Relaxed point defects in Fe2Ir (Cmcm)

Each is one defect in a periodic cell, named by the atoms that it adds and removes. Nearby atoms may have rearranged, and its site needn't be the most stable one. Unless it was free, the lattice is the bulk crystal's, which may come from another functional.

One Fe vacancy (Fe39Ir20, net moment 137.1 μB), relaxed in r2SCAN:
59
Lattice="-7.338 -6.3234 0 -14.676 0 0 5.8704 0 -8.4291" pbc="T T T"
Fe -4.34 -5.311 -7.387
Fe -1.523 -5.301 -7.386
Fe -13.199 -5.197 -7.387
Fe -10.295 -5.237 -7.386
Fe -7.336 -5.214 -7.387
Ir -8.837 -3.179 -7.388
Fe -5.841 -3.194 -7.386
Fe -2.934 -3.198 -7.386
Fe -0.011 -3.191 -7.387
Fe -11.693 -3.086 -7.385
Ir -4.391 -1.066 -7.387
Ir -1.476 -1.068 -7.385
Ir 1.446 -1.063 -7.387
Ir -7.282 -1.035 -7.387
Fe -11.692 -1.103 -5.355
Fe -8.865 -1.105 -5.387
Ir -14.685 -5.266 -5.289
Ir -11.743 -5.259 -5.277
Ir -8.803 -5.267 -5.265
Ir -5.854 -5.266 -5.29
Ir -2.935 -5.255 -5.273
Fe -13.201 -3.139 -5.295
Fe -10.283 -3.143 -5.258
Fe -7.319 -3.128 -5.266
Fe -4.401 -3.142 -5.279
Fe -1.462 -3.141 -5.282
Fe -5.857 -1.1 -5.262
Fe -2.928 -1.108 -5.266
Fe -0.003 -1.102 -5.269
Fe -16.141 -5.213 -3.176
Fe -13.207 -5.214 -3.17
Fe -10.274 -5.213 -3.171
Fe -7.323 -5.216 -3.177
Fe -4.411 -5.216 -3.166
Fe -14.669 -3.167 -3.176
Fe -11.742 -3.17 -3.178
Fe -8.798 -3.168 -3.178
Fe -5.863 -3.171 -3.163
Fe -2.937 -3.171 -3.166
Ir -13.208 -1.057 -3.172
Ir -10.27 -1.053 -3.2
Ir -7.346 -1.054 -3.189
Ir -4.39 -1.055 -3.151
Ir -1.463 -1.052 -3.148
Ir -17.614 -5.258 -1.067
Ir -14.678 -5.268 -1.079
Ir -11.726 -5.265 -1.056
Ir -8.8 -5.255 -1.073
Ir -5.879 -5.266 -1.052
Fe -16.152 -3.142 -1.088
Fe -13.192 -3.13 -1.08
Fe -10.272 -3.143 -1.064
Fe -7.333 -3.14 -1.06
Fe -11.73 -1.101 -1.084
Fe -8.807 -1.107 -1.076
Fe -5.877 -1.101 -1.073
Fe -4.394 -3.137 -1.047
Fe -14.727 -1.105 -0.968
Fe -2.877 -1.103 -0.979

One Ir vacancy (Fe40Ir19, net moment 138.6 μB), relaxed in r2SCAN:
59
Lattice="-7.338 -6.3234 0 -14.676 0 0 5.8704 0 -8.4291" pbc="T T T"
Fe -10.21 -5.313 -7.376
Fe -7.401 -5.313 -7.375
Fe -13.214 -5.205 -7.376
Fe -4.397 -5.205 -7.375
Fe -1.468 -5.186 -7.375
Fe -11.724 -3.191 -7.375
Fe -8.806 -3.197 -7.375
Fe -5.887 -3.191 -7.376
Fe -2.89 -3.093 -7.374
Fe -0.046 -3.093 -7.377
Ir -10.26 -1.06 -7.376
Ir -7.351 -1.06 -7.375
Ir -4.431 -1.062 -7.375
Ir 1.496 -1.062 -7.376
Fe -2.882 -1.109 -5.353
Fe -0.063 -1.109 -5.365
Ir -14.674 -5.259 -5.272
Ir -11.728 -5.269 -5.283
Ir -8.808 -5.256 -5.258
Ir -5.882 -5.27 -5.28
Ir -2.937 -5.259 -5.272
Fe -1.469 -3.156 -5.255
Fe -13.211 -3.138 -5.285
Fe -10.273 -3.144 -5.269
Fe -7.336 -3.144 -5.268
Fe -4.4 -3.14 -5.282
Fe -11.732 -1.106 -5.257
Fe -8.801 -1.106 -5.257
Fe -5.876 -1.106 -5.255
Fe -16.147 -5.217 -3.163
Fe -13.198 -5.22 -3.17
Fe -10.284 -5.22 -3.152
Fe -7.335 -5.217 -3.159
Fe -4.403 -5.22 -3.161
Fe -14.673 -3.174 -3.172
Fe -11.741 -3.177 -3.161
Fe -5.864 -3.175 -3.159
Fe -2.941 -3.175 -3.162
Ir -13.22 -1.06 -3.182
Ir -4.403 -1.062 -3.161
Ir -1.469 -1.058 -3.189
Fe -8.809 -3.174 -3.15
Ir -10.262 -1.06 -3.14
Ir -7.336 -1.058 -3.133
Ir -14.674 -5.256 -1.063
Fe -7.336 -3.156 -1.067
Fe -16.146 -3.144 -1.054
Fe -13.208 -3.144 -1.053
Fe -14.68 -1.106 -1.065
Fe -11.749 -1.106 -1.065
Fe -2.93 -1.106 -1.067
Ir -17.599 -5.27 -1.042
Ir -11.754 -5.269 -1.039
Ir -8.808 -5.259 -1.05
Ir -5.869 -5.259 -1.05
Fe -10.271 -3.138 -1.037
Fe -4.405 -3.14 -1.04
Fe -8.742 -1.109 -0.957
Fe -5.923 -1.109 -0.969
